Relaxed point defects in Li2Zn3Sn2S8 (P-4)

Each is one defect in a periodic cell, named by the atoms that it adds and removes. Nearby atoms may have rearranged, and its site needn't be the most stable one. Unless it was free, the lattice is the bulk crystal's, which may come from another functional.

Zn in place of one S atom (Li8S31Sn8Zn13, charge -2), loosely relaxed in r2SCAN:
60
Lattice="10.7993 0 0 0 10.7993 0 0 0 11.1598" pbc="T T T"
Li 10.722 0.11 0.002
Li 2.618 2.687 0.044
Li 5.36 5.391 0.041
Li 5.366 0.009 0.061
Li 7.933 2.696 0.118
S 1.189 6.796 1.331
S 4.077 9.233 1.298
S 6.79 6.72 1.434
S 9.533 3.933 1.503
S 4.078 4.001 1.501
S 9.403 9.482 1.453
S 1.437 1.232 1.577
S 6.494 1.466 1.666
Sn 2.635 5.477 2.727
Zn 5.4 8.055 2.771
Zn 10.743 8.116 2.827
Sn 8.041 0.082 2.868
Zn 0.126 2.591 2.91
Sn 8.172 5.365 2.875
Sn 2.956 10.633 3.027
Zn 5.133 2.799 3.302
S 4.068 6.732 4.212
S 9.478 1.349 4.339
S 1.342 4.142 4.261
S 9.495 6.785 4.294
S 1.205 9.341 4.26
S 6.607 9.487 4.261
S 6.725 4.206 4.358
Zn 4.386 1.072 4.912
Zn 3.189 3.183 5.307
Zn 2.601 8.03 5.527
Zn 8.095 2.791 5.592
Zn 8.06 8.144 5.563
S 2.387 1.184 6.166
S 6.56 1.336 6.761
S 4.107 9.302 6.839
S 9.376 9.606 6.84
S 9.473 4.048 6.897
S 1.273 6.672 6.895
S 6.824 6.662 6.865
S 4.149 4.436 6.986
Zn 2.868 0.078 8.112
Sn 0.056 2.256 8.144
Sn 10.774 8.194 8.23
Zn 7.971 0.001 8.329
Sn 5.367 2.817 8.296
Zn 8.212 5.354 8.259
Sn 5.382 7.922 8.318
Zn 2.519 5.337 8.42
S 1.354 9.684 9.532
S 4.045 1.366 9.687
S 1.264 3.956 9.709
S 6.773 4.153 9.716
S 9.436 6.808 9.683
S 6.649 9.44 9.684
S 9.11 1.282 9.83
S 3.925 6.678 9.776
Li 2.556 8.182 11.036
Li 10.735 5.305 11.067
Li 8.06 8.153 11.132

Zn in place of one S atom (Li8S31Sn8Zn13, charge -4), relaxed in r2SCAN:
60
Lattice="10.7993 0 0 0 10.7993 0 0 0 11.1598" pbc="T T T"
Li 5.381 0.112 0.031
Li 2.482 2.804 0.138
Li 5.448 5.383 0.13
S 10.581 3.745 0.615
Li 9.714 5.986 0.73
S 0.925 7.194 0.919
S 6.712 1.586 1.428
S 1.47 1.065 1.452
S 3.965 4.107 1.488
S 6.953 6.634 1.496
S 4.29 9.299 1.469
S 9.37 9.509 1.463
Zn 0.278 2.714 2.675
Sn 8.034 0.128 2.839
Zn 10.723 8.079 2.816
Zn 5.286 2.859 2.901
Zn 5.628 7.927 2.916
Sn 2.861 10.605 2.907
Sn 8.287 4.94 2.978
Sn 2.495 5.681 3.006
S 9.49 1.513 4.128
S 4.171 1.281 4.288
S 9.572 6.745 4.307
S 1.384 9.288 4.268
S 6.726 9.512 4.298
S 1.26 3.837 4.379
S 6.485 4.068 4.501
S 4.425 6.736 4.461
Zn 8.159 8.076 5.484
Zn 2.626 2.507 5.609
Zn 8.014 2.705 5.589
Zn 2.901 8.012 5.577
S 1.268 1.056 6.74
S 6.802 6.699 6.841
S 9.462 9.48 6.829
S 6.669 1.252 6.888
S 9.42 3.996 6.854
S 1.464 6.656 6.892
S 4.124 9.526 6.894
S 3.826 4.052 7.058
Zn 2.677 0.032 8.197
Zn 8.146 0.018 8.244
Zn 8.108 5.292 8.184
Sn 0.054 8.073 8.23
Sn 5.349 2.701 8.329
Sn 5.504 8.12 8.277
Sn 0.272 2.756 8.415
Zn 2.53 5.398 8.668
S 9.443 1.199 9.637
S 9.383 6.689 9.591
S 1.406 9.494 9.619
S 3.899 1.374 9.747
S 6.784 4.056 9.718
S 4.217 6.778 9.733
S 6.771 9.586 9.7
Zn 1.146 5.29 10.617
Li 8.415 2.732 11.074
Li 2.783 8.18 11.072
Li 8.019 8.161 11.133
Li 10.768 10.719 11.108

Zn in place of one S atom (Li8S31Sn8Zn13, charge +3, atomic moments summing to 0.6 μB), loosely relaxed in r2SCAN:
60
Lattice="10.7993 0 0 0 10.7993 0 0 0 11.1598" pbc="T T T"
S 4.036 4.006 1.431
S 1.285 6.785 1.445
S 6.727 6.766 1.44
S 4.06 9.395 1.443
S 9.473 9.414 1.434
S 1.317 1.347 1.476
S 6.656 1.353 1.453
S 9.468 4.001 1.452
Zn 5.752 3.091 2.573
Sn 8.183 0.07 2.798
Zn 0.004 2.675 2.843
Sn 2.681 5.431 2.844
Sn 8.186 5.472 2.85
Zn 5.296 8 2.782
Sn 2.732 0.001 2.91
Zn 0.022 8.137 2.87
S 1.237 4.098 4.249
S 6.722 9.408 4.205
S 9.524 1.331 4.318
S 6.688 4.179 4.304
S 4.114 6.708 4.307
S 9.566 6.768 4.31
S 1.229 9.507 4.329
Zn 8.165 2.807 5.448
Zn 2.594 8.038 5.44
Zn 8.164 8.048 5.626
Zn 5.642 10.55 5.811
Zn 2.366 3.082 5.911
S 1.26 1.327 6.802
S 4.096 4.204 6.802
S 9.446 4.152 6.827
S 1.314 6.681 6.812
S 6.695 6.688 6.798
S 9.461 9.548 6.814
S 6.774 1.391 6.856
S 3.972 9.473 6.872
Zn 8.086 5.429 8.237
Sn 10.781 8.093 8.25
Zn 2.587 0.105 8.274
Sn 10.722 2.736 8.304
Sn 5.298 2.776 8.33
Zn 2.654 5.456 8.264
Sn 5.432 8.03 8.338
Zn 8.167 10.75 8.308
S 1.349 9.506 9.635
S 3.967 1.331 9.672
S 9.391 1.326 9.71
S 1.349 4.108 9.663
S 6.747 4.113 9.663
S 3.974 6.737 9.702
S 9.383 6.743 9.664
S 6.729 9.535 9.665
Li 2.609 2.696 11.142
Li 8.055 2.719 11.134
Li 5.368 5.422 11.144
Li 10.755 5.411 11.133
Li 2.623 8.141 11.138
Li 8.06 8.132 11.122
Li 0.003 10.794 11.137
Li 5.312 10.786 11.139

Zn in place of one S atom (Li8S31Sn8Zn13, charge -1, atomic moments summing to 0.6 μB), relaxed in r2SCAN:
60
Lattice="10.7993 0 0 0 10.7993 0 0 0 11.1598" pbc="T T T"
Li 2.574 2.72 0.023
Li 8.02 2.745 0.015
Li 5.326 5.335 0.082
S 1.274 6.747 1.384
S 6.707 6.748 1.445
S 4.045 9.347 1.352
S 9.47 9.409 1.444
S 1.323 1.314 1.52
S 6.669 1.365 1.471
S 9.469 4.007 1.494
S 4.081 3.881 1.555
Sn 8.11 0.013 2.84
Sn 2.701 5.416 2.79
Zn 5.342 8.103 2.783
Zn 0.018 2.641 2.876
Sn 8.094 5.403 2.885
Zn 0.029 8.091 2.852
Sn 2.907 0.05 2.98
Zn 5.403 2.556 3.053
S 4.105 6.715 4.246
S 9.476 1.342 4.326
S 6.659 4.107 4.318
S 1.212 4.189 4.261
S 9.45 6.813 4.29
S 1.283 9.388 4.251
S 6.588 9.533 4.26
Zn 4.717 1.077 5.001
Zn 2.64 8.04 5.524
Zn 8.101 2.785 5.583
Zn 8.02 8.154 5.573
Zn 2.579 3.247 5.788
S 2.641 1.065 6.07
S 6.561 1.357 6.768
S 9.368 9.602 6.826
S 9.462 4.057 6.882
S 6.806 6.634 6.853
S 1.285 6.689 6.881
S 4.138 9.267 6.871
S 4.083 4.437 6.972
Zn 2.873 0.041 8.135
Sn 0.088 2.31 8.117
Sn 10.764 8.186 8.219
Sn 5.332 2.82 8.298
Zn 8.21 5.361 8.255
Sn 5.399 7.886 8.347
Zn 8.006 10.756 8.348
Zn 2.499 5.41 8.468
S 1.349 9.673 9.52
S 9.184 1.311 9.744
S 4.009 1.378 9.686
S 1.228 4 9.711
S 6.742 4.163 9.693
S 9.431 6.805 9.676
S 6.669 9.425 9.692
S 3.928 6.683 9.825
Li 10.707 0.085 11.127
Li 10.74 5.354 11.102
Li 2.567 8.211 11.089
Li 8.056 8.12 11.153
Li 5.347 10.777 11.158

Zn in place of one S atom (Li8S31Sn8Zn13, charge -5, atomic moments summing to 0.7 μB), loosely relaxed in r2SCAN:
60
Lattice="10.7993 0 0 0 10.7993 0 0 0 11.1598" pbc="T T T"
Li 5.364 0.094 0.003
Li 2.464 2.798 0.137
Li 5.463 5.392 0.124
S 10.593 3.729 0.627
Li 9.706 5.951 0.75
S 0.933 7.177 0.913
S 6.706 1.577 1.404
S 9.368 9.509 1.438
S 1.459 1.068 1.484
S 3.958 4.111 1.477
S 6.927 6.649 1.518
S 4.294 9.302 1.478
Zn 0.277 2.712 2.687
Sn 8.028 0.123 2.823
Zn 10.724 8.085 2.796
Zn 5.28 2.856 2.879
Zn 5.621 7.935 2.926
Sn 2.859 10.603 2.915
Sn 8.266 4.951 2.97
Sn 2.49 5.687 3.011
S 9.471 1.522 4.109
S 4.168 1.293 4.282
S 9.552 6.762 4.288
S 1.39 9.273 4.263
S 6.721 9.518 4.286
S 1.26 3.833 4.381
S 6.478 4.059 4.487
S 4.431 6.74 4.462
Zn 8.166 8.103 5.506
Zn 2.644 2.537 5.637
Zn 7.992 2.688 5.603
Zn 2.904 7.992 5.602
S 1.281 1.055 6.725
S 9.417 3.985 6.837
S 6.817 6.7 6.847
S 9.454 9.523 6.783
S 6.663 1.248 6.875
S 1.474 6.654 6.86
S 4.139 9.528 6.884
S 3.827 4.055 7.064
Zn 8.145 0.017 8.194
Zn 2.698 0.052 8.195
Zn 8.12 5.275 8.198
Sn 0.062 8.098 8.312
Sn 5.504 8.114 8.276
Sn 0.262 2.739 8.404
Sn 5.36 2.707 8.406
Zn 2.515 5.41 8.615
S 9.43 1.188 9.626
S 9.339 6.567 9.662
S 4.212 6.769 9.727
S 1.518 9.586 9.681
S 6.783 9.572 9.694
S 3.848 1.339 9.785
S 6.854 4.111 9.769
Zn 1.09 5.291 10.543
Li 8.43 2.752 11.061
Li 8.018 8.109 11.114
Li 2.797 8.192 11.076
Li 10.794 10.737 11.096

Zn in place of one Sn atom (Li8S32Sn7Zn13, charge -2), relaxed in r2SCAN:
60
Lattice="10.7993 0 0 0 10.7993 0 0 0 11.1598" pbc="T T T"
S 1.316 1.366 1.468
S 6.711 1.372 1.466
S 4.095 4.011 1.457
S 9.495 4.016 1.457
S 1.312 6.764 1.466
S 6.719 6.765 1.472
S 4.088 9.42 1.469
S 9.495 9.418 1.455
Sn 2.7 0.006 2.888
Sn 8.115 0.006 2.871
Zn 0.004 2.696 2.901
Zn 5.404 2.698 2.9
Sn 2.695 5.373 2.873
Sn 8.111 5.372 2.882
Zn 0.005 8.097 2.886
Zn 5.404 8.095 2.894
S 9.497 1.341 4.309
S 4.099 1.354 4.306
S 1.284 4.07 4.318
S 6.689 4.059 4.313
S 4.101 6.735 4.296
S 9.507 6.742 4.296
S 1.279 9.467 4.309
S 6.687 9.472 4.302
Zn 2.697 8.104 5.603
Zn 8.099 8.097 5.602
Zn 2.637 2.647 5.686
Zn 8.156 2.752 5.687
S 6.729 1.275 6.84
S 4.072 4.116 6.845
S 6.743 6.677 6.849
S 1.271 1.314 6.879
S 9.527 4.083 6.879
S 1.347 6.683 6.852
S 4.055 9.519 6.86
S 9.451 9.51 6.861
Zn 2.62 0.086 8.21
Zn 8.174 5.312 8.207
Zn 8.17 0.1 8.33
Zn 0.001 2.697 8.302
Sn 5.402 2.693 8.273
Zn 2.631 5.298 8.325
Sn 0.003 8.094 8.28
Sn 5.401 8.094 8.271
S 4.031 1.309 9.692
S 9.46 1.358 9.68
S 1.332 4.049 9.674
S 6.754 4.097 9.688
S 4.018 6.716 9.677
S 9.407 6.723 9.687
S 1.378 9.48 9.688
S 6.766 9.491 9.674
Li 5.401 -0.001 11.14
Li 10.752 0.048 11.088
Li 2.645 2.747 11.084
Li 8.129 2.658 11.083
Li 0.038 5.363 11.082
Li 5.383 5.41 11.139
Li 2.692 8.094 11.139
Li 8.086 8.113 11.136

Sn in place of one S atom (Li8S31Sn9Zn12, charge -2), relaxed in r2SCAN:
60
Lattice="10.7993 0 0 0 10.7993 0 0 0 11.1598" pbc="T T T"
Li 2.695 2.671 0.023
Li 10.778 5.395 0.003
Li 5.384 5.196 0.162
S 6.84 1.284 1.349
S 3.998 9.359 1.35
S 1.228 1.345 1.388
S 6.716 6.73 1.447
S 9.526 9.301 1.378
S 9.483 4.033 1.478
S 1.342 6.66 1.466
S 4.146 3.771 1.666
Zn 0.003 7.973 2.838
Zn 5.346 8.118 2.771
Sn 8.199 10.721 2.799
Zn 0.054 2.696 2.865
Sn 2.764 5.329 2.901
Sn 8.126 5.433 2.891
Sn 2.659 10.794 2.868
Zn 5.73 2.493 2.976
S 1.116 9.405 4.202
S 6.738 9.419 4.208
S 9.508 1.343 4.263
S 1.239 4.125 4.33
S 6.743 4.106 4.321
S 9.525 6.721 4.336
S 4.112 6.787 4.28
Sn 4.29 1.237 4.703
Zn 2.701 8.294 5.449
Zn 8.163 2.757 5.585
Zn 8.054 8.048 5.633
Zn 2.608 2.827 5.737
S 4.061 10.045 6.265
S 9.419 9.552 6.835
S 1.189 1.376 6.856
S 6.77 1.394 6.891
S 9.485 4.156 6.904
S 6.734 6.688 6.889
S 1.497 6.802 6.882
S 4.001 4.278 6.982
Zn 2.757 0.102 8.03
Sn 0.042 8.172 8.214
Sn 5.402 2.827 8.299
Zn 8.097 5.509 8.258
Sn 5.04 8.101 8.276
Zn 7.993 10.702 8.327
Sn 10.701 2.677 8.369
Zn 2.678 5.466 8.488
S 4.03 1.347 9.613
S 1.483 9.559 9.553
S 9.329 1.258 9.738
S 6.834 4.124 9.724
S 9.515 6.775 9.668
S 6.724 9.418 9.701
S 1.299 4.042 9.762
S 3.979 6.48 10.037
Li 8.135 2.723 11.149
Li 2.633 8.034 11.115
Li 8.041 8.079 11.08
Li 0.008 10.745 11.081
Li 5.373 10.739 11.1

Sn in place of one Li atom (Li7S32Sn9Zn12, charge +3), loosely relaxed in r2SCAN:
60
Lattice="10.7993 0 0 0 10.7993 0 0 0 11.1598" pbc="T T T"
Li 5.393 5.405 0.007
Li 10.786 5.406 0.011
Li 8.017 2.793 0.081
Li 2.768 8.013 0.062
S 4.125 9.392 1.444
S 1.351 1.391 1.461
S 6.68 1.398 1.464
S 4.082 4.013 1.479
S 9.48 4.033 1.469
S 1.328 6.755 1.462
S 6.728 6.773 1.482
S 9.449 9.398 1.454
Sn 7.998 0.095 2.95
Zn 5.405 2.753 2.916
Sn 2.717 5.388 2.898
Sn 8.09 5.398 2.904
Zn 5.403 8.046 2.904
Sn 2.812 10.688 2.944
Zn 10.693 2.793 2.967
Zn 0.116 7.994 2.965
S 4.114 1.347 4.303
S 9.54 1.304 4.327
S 1.273 4.063 4.322
S 4.111 6.725 4.335
S 9.514 6.753 4.312
S 1.25 9.501 4.325
S 6.666 9.465 4.315
S 6.682 4.085 4.354
Zn 2.693 2.694 5.577
Zn 8.102 2.698 5.579
Zn 2.699 8.101 5.569
Zn 8.101 8.109 5.576
S 1.308 1.247 6.834
S 6.753 1.273 6.839
S 4.072 4.104 6.821
S 1.353 6.661 6.828
S 6.739 6.682 6.813
S 4.063 9.511 6.835
S 9.499 9.54 6.841
S 9.451 4.121 6.858
Zn 2.813 0.106 8.181
Sn 0.099 2.798 8.207
Zn 2.751 5.397 8.246
Sn 10.711 7.975 8.193
Zn 8.007 10.69 8.195
Sn 5.413 2.705 8.255
Zn 8.049 5.397 8.257
Sn 5.404 8.077 8.252
S 4.03 1.331 9.688
S 9.405 1.36 9.722
S 1.389 4.124 9.697
S 6.767 4.08 9.682
S 4.026 6.719 9.674
S 9.396 6.694 9.7
S 1.397 9.44 9.694
S 6.75 9.481 9.687
Li 5.391 0.012 11.14
Li 2.77 2.779 11.09
Li 8.007 8.042 11.09
Sn 0.004 10.793 11.158

Sn in place of one Li atom (Li7S32Sn9Zn12, charge +1), loosely relaxed in r2SCAN:
60
Lattice="10.7993 0 0 0 10.7993 0 0 0 11.1598" pbc="T T T"
Li 0.005 5.387 0
Li 2.653 8.149 0.059
Sn 10.442 0.294 0.155
S 6.784 1.322 1.463
S 4.129 3.987 1.466
S 9.54 3.962 1.467
S 1.348 6.729 1.496
S 6.723 6.719 1.472
S 4.155 9.371 1.483
S 1.561 1.417 1.632
S 9.396 9.133 1.678
Zn 5.453 2.666 2.877
Sn 2.761 5.359 2.892
Sn 8.14 5.358 2.865
Zn 5.44 8.026 2.915
Zn 0.04 2.703 2.958
Zn 0.121 7.965 3.035
Sn 2.878 10.716 2.999
Sn 8.061 10.741 2.97
S 9.526 1.303 4.319
S 1.325 4.075 4.348
S 6.676 4.079 4.283
S 4.133 6.709 4.344
S 4.24 1.321 4.38
S 9.526 6.649 4.363
S 6.636 9.431 4.383
S 1.321 9.472 4.359
Zn 8.092 2.725 5.541
Zn 2.772 2.699 5.568
Zn 8.093 8.036 5.572
Zn 2.721 8.078 5.609
S 6.64 1.315 6.714
S 9.451 4.247 6.692
S 1.359 1.281 6.786
S 6.693 6.675 6.84
S 9.48 9.489 6.782
S 4.059 4.151 6.865
S 1.344 6.692 6.888
S 4.032 9.518 6.9
Zn 7.987 10.76 8.038
Sn 0.023 2.829 8.057
Zn 8.086 5.397 8.221
Zn 2.698 0.07 8.269
Sn 5.408 2.714 8.251
Zn 2.712 5.408 8.31
Sn 5.393 8.094 8.295
Sn 10.75 8.083 8.267
S 9.173 1.57 9.249
S 6.812 9.511 9.641
S 4.053 1.319 9.692
S 1.34 4.056 9.657
S 6.733 4.14 9.666
S 9.409 6.697 9.688
S 3.977 6.777 9.734
S 1.251 9.584 9.747
Li 2.753 2.739 11.108
Li 8.07 2.764 11.118
Li 8.025 8.041 11.118
Li 5.355 5.419 11.156
Li 5.427 10.785 11.151

Sn in place of one Zn atom (Li8S32Sn9Zn11, charge +2), loosely relaxed in r2SCAN:
60
Lattice="10.7993 0 0 0 10.7993 0 0 0 11.1598" pbc="T T T"
Li 8.085 2.714 0.017
Li 10.785 5.419 0
S 1.327 1.381 1.475
S 6.722 1.353 1.473
S 4.087 3.999 1.473
S 9.491 4.027 1.472
S 1.301 6.795 1.477
S 6.712 6.767 1.471
S 4.112 9.381 1.463
S 9.501 9.411 1.467
Zn 10.721 2.639 2.849
Zn 5.5 2.751 2.849
Sn 2.767 5.477 2.817
Sn 2.647 10.692 2.81
Sn 8.104 5.412 2.882
Zn 5.449 8.093 2.916
Zn 10.773 8.099 2.921
Sn 8.109 10.763 2.881
S 4.155 1.271 4.268
S 9.513 1.319 4.319
S 1.241 4.129 4.29
S 6.679 4.089 4.329
S 4.134 6.729 4.328
S 9.527 6.714 4.331
S 1.261 9.481 4.344
S 6.668 9.492 4.34
Sn 2.701 2.694 5.56
Zn 8.099 2.7 5.563
Zn 2.7 8.098 5.58
Zn 8.098 8.097 5.572
S 6.733 1.263 6.812
S 9.462 4.133 6.825
S 1.323 6.683 6.826
S 6.718 6.672 6.814
S 4.074 9.514 6.832
S 9.477 9.521 6.819
S 1.293 1.256 6.876
S 4.101 4.14 6.886
Zn 8.098 5.441 8.24
Zn 8.094 10.757 8.234
Sn 5.49 2.629 8.335
Sn 10.709 2.757 8.337
Zn 2.637 5.488 8.309
Sn 5.421 8.095 8.265
Sn 10.775 8.093 8.267
Zn 2.754 10.707 8.311
S 4.005 1.325 9.686
S 9.385 1.305 9.683
S 1.368 4.091 9.686
S 6.785 4.109 9.679
S 4.031 6.721 9.683
S 9.412 6.719 9.688
S 1.344 9.49 9.682
S 6.761 9.495 9.681
Li 2.683 8.106 11.132
Li 5.388 0 11.156
Li 10.781 0.014 11.159
Li 2.687 2.711 11.153
Li 5.391 5.402 11.159
Li 8.085 8.111 11.157

One interstitial Li atom (Li17S64Sn16Zn24, charge +1), relaxed in r2SCAN:
121
Lattice="-10.7993 -10.7993 0 10.7993 -10.7993 0 0 -10.7993 11.1598" pbc="T T T"
Li 0.004 -16.205 0
Li -2.698 -13.505 0.006
Li 2.708 -13.506 0.01
Li -0.001 -10.805 0.02
Li -2.707 -8.111 0.008
Li 2.701 -8.11 0.007
Li -5.401 -5.406 -0.001
Li -0.004 -5.407 0
S 1.301 -20.227 1.461
S -1.327 -17.565 1.458
S 4.081 -17.58 1.472
S -4.094 -14.821 1.465
S 1.305 -14.819 1.469
S 6.708 -14.821 1.47
S -6.711 -12.182 1.461
S -1.32 -12.179 1.475
S 4.086 -12.171 1.473
S 9.488 -12.176 1.459
S -4.095 -9.429 1.474
S 1.311 -9.422 1.475
S 6.7 -9.418 1.464
S -1.317 -6.782 1.467
S 4.085 -6.779 1.465
S 1.317 -4.034 1.459
Sn 2.743 -21.563 2.842
Sn 8.057 -10.831 2.841
Zn -5.415 -18.897 2.904
Zn 5.413 -18.889 2.896
Zn 0.034 -18.841 2.851
Sn -8.096 -16.208 2.881
Sn -2.703 -16.186 2.88
Sn 2.711 -16.18 2.868
Sn 8.087 -16.216 2.867
Zn 10.763 -13.555 2.853
Zn -5.388 -13.498 2.902
Zn -0.001 -13.494 2.905
Zn 5.383 -13.508 2.895
Sn -2.698 -10.798 2.884
Sn 2.697 -10.799 2.885
Zn -0.001 -8.1 2.902
S 1.36 -23.014 4.242
S -1.347 -20.195 4.245
S 4.138 -20.278 4.325
S -4.121 -17.526 4.309
S 1.295 -17.524 4.307
S 6.692 -17.536 4.321
S -6.662 -14.884 4.314
S -1.275 -14.879 4.319
S 4.124 -14.878 4.326
S 9.518 -14.889 4.311
S -4.111 -12.135 4.317
S 1.287 -12.133 4.317
S 6.677 -12.134 4.318
S -1.273 -9.478 4.319
S 4.126 -9.479 4.321
S 1.289 -6.734 4.315
Zn 2.746 -18.855 5.541
Zn 8.063 -13.555 5.54
Li 0.005 -21.608 5.573
Zn -2.748 -18.862 5.618
Zn -8.043 -13.548 5.62
Zn -2.69 -13.499 5.579
Zn 2.698 -13.502 5.579
Zn -2.691 -8.111 5.581
Zn 2.7 -8.109 5.579
S 1.322 -25.732 6.833
S -4.09 -20.313 6.845
S 6.721 -20.32 6.838
S -6.733 -17.483 6.838
S -1.333 -17.468 6.839
S 4.074 -17.469 6.848
S 9.467 -17.481 6.842
S -4.076 -14.916 6.832
S 1.322 -14.92 6.836
S 6.716 -14.928 6.842
S -1.331 -12.08 6.843
S 4.067 -12.084 6.844
S 1.322 -9.52 6.837
S -1.41 -22.951 6.915
S 4.079 -22.887 6.853
S 1.404 -20.249 6.912
Sn 0.039 -24.335 8.316
Zn -2.756 -21.561 8.3
Zn 2.756 -21.63 8.306
Sn -5.414 -18.882 8.292
Sn -0.033 -18.852 8.316
Sn 5.413 -18.891 8.276
Zn -8.09 -16.209 8.261
Zn -2.71 -16.18 8.262
Zn 2.699 -16.183 8.255
Zn 8.098 -16.208 8.253
Sn -5.377 -13.506 8.293
Sn 0.002 -13.493 8.274
Sn 5.394 -13.497 8.277
Zn -2.696 -10.795 8.255
Zn 2.697 -10.795 8.253
Sn 0.004 -8.096 8.274
S 1.381 -28.308 9.687
S -1.373 -25.693 9.691
S 4.027 -25.685 9.686
S -4.023 -22.92 9.7
S 1.384 -22.907 9.702
S 6.791 -22.91 9.693
S -6.774 -20.289 9.689
S -1.368 -20.293 9.695
S 4.041 -20.278 9.697
S 9.428 -20.283 9.682
S -4.012 -17.513 9.692
S 1.389 -17.508 9.698
S 6.787 -17.511 9.693
S -1.364 -14.891 9.683
S 4.029 -14.89 9.688
S 1.388 -12.117 9.684
Li 2.699 -13.509 11.149
Li 0.001 -10.807 11.136
Li -5.398 -21.601 11.155
Li 5.401 -21.609 11.157
Li -8.101 -18.9 11.151
Li 8.102 -18.907 11.151
Li 5.4 -16.205 11.157
Li -2.697 -13.516 11.15

Li in place of one Zn atom (Li17S64Sn16Zn23, charge -1), relaxed in r2SCAN:
120
Lattice="-10.7993 -10.7993 0 10.7993 -10.7993 0 0 -10.7993 11.1598" pbc="T T T"
Li 0.004 -21.604 0.027
Li -2.701 -18.902 0.025
Li 2.7 -18.903 0.024
Li -0.008 -16.2 0.025
Li 5.393 -16.203 0.003
Li -2.706 -13.509 0.001
Li 2.697 -13.509 -0.001
Li 5.404 -10.806 0.003
Li -2.699 -2.704 0.001
Li 2.703 -2.703 0
S 1.345 -20.252 1.413
S -1.35 -17.546 1.418
S 4.089 -17.559 1.48
S -4.116 -14.805 1.466
S 1.328 -14.821 1.479
S 6.71 -14.825 1.464
S -6.693 -12.196 1.465
S -1.314 -12.175 1.467
S 4.076 -12.172 1.462
S 9.461 -12.177 1.478
S -4.088 -9.423 1.462
S 1.305 -9.427 1.467
S 6.7 -9.439 1.48
S -1.319 -6.772 1.466
S 4.077 -6.777 1.461
S 1.304 -4.026 1.467
Sn 2.688 -21.581 2.82
Sn -2.693 -16.217 2.822
Zn -0.003 -24.278 2.893
Sn -2.692 -21.582 2.92
Zn -5.39 -18.894 2.895
Li -0.006 -18.901 2.899
Zn 5.386 -18.9 2.894
Sn -8.098 -16.196 2.874
Sn 2.691 -16.211 2.92
Sn 8.095 -16.194 2.88
Zn -5.401 -13.498 2.899
Zn 0 -13.518 2.895
Zn 5.396 -13.496 2.89
Sn -2.704 -10.8 2.873
Sn 2.698 -10.8 2.88
Zn -0.003 -8.096 2.894
S 1.305 -22.932 4.292
S 4.121 -20.287 4.297
S -4.115 -17.521 4.299
S 6.694 -17.539 4.312
S -6.675 -14.883 4.318
S -1.296 -14.877 4.296
S 4.141 -14.852 4.312
S 9.52 -14.87 4.313
S 6.668 -12.154 4.307
S -4.113 -12.127 4.315
S 1.286 -12.136 4.311
S -1.276 -9.476 4.311
S 4.114 -9.469 4.315
S 1.285 -6.733 4.309
S -1.306 -20.32 4.365
S 1.314 -17.488 4.358
Zn -2.704 -18.928 5.536
Zn 2.708 -18.88 5.535
Zn -8.095 -13.492 5.558
Zn -2.699 -13.515 5.559
Zn 2.704 -13.514 5.572
Zn 8.096 -13.492 5.571
Zn -2.695 -8.108 5.58
Zn 2.698 -8.099 5.58
S 1.333 -25.704 6.836
S -1.33 -22.875 6.836
S 4.066 -22.88 6.841
S -4.093 -20.317 6.839
S 1.342 -20.312 6.828
S 6.727 -20.316 6.845
S -1.354 -17.489 6.835
S 4.08 -17.48 6.845
S -4.077 -14.92 6.835
S 1.314 -14.924 6.829
S 6.736 -14.914 6.85
S -1.347 -12.093 6.844
S -6.741 -17.48 6.851
S 9.46 -17.486 6.857
S 4.046 -12.084 6.859
S 1.325 -9.51 6.851
Zn -2.704 -21.589 8.244
Sn 0.003 -18.894 8.248
Zn 2.698 -16.199 8.242
Sn -0.002 -24.288 8.273
Zn 2.702 -21.585 8.252
Sn -5.399 -18.898 8.28
Sn 5.402 -18.886 8.28
Zn -8.106 -16.191 8.261
Zn -2.702 -16.203 8.253
Zn 8.101 -16.193 8.276
Sn -5.397 -13.494 8.271
Sn 0.006 -13.497 8.272
Sn 5.401 -13.493 8.276
Zn -2.697 -10.795 8.261
Zn 2.691 -10.793 8.279
Sn 0.001 -8.092 8.299
S 1.385 -28.302 9.696
S -1.358 -25.679 9.69
S 4.032 -25.683 9.685
S -4.015 -22.91 9.682
S 1.389 -22.91 9.683
S 6.781 -22.914 9.689
S -6.773 -20.276 9.693
S -1.364 -20.284 9.671
S 4.037 -20.29 9.689
S 9.427 -20.292 9.693
S -4.023 -17.507 9.692
S 1.376 -17.514 9.675
S 6.785 -17.519 9.697
S -1.376 -14.886 9.68
S 4.024 -14.887 9.677
S 1.368 -12.117 9.695
Li -0.001 -21.605 11.149
Li -2.696 -18.905 11.148
Li 2.694 -18.907 11.149
Li -0.002 -16.204 11.149
Li -5.404 -21.608 11.156
Li 5.399 -16.199 11.155
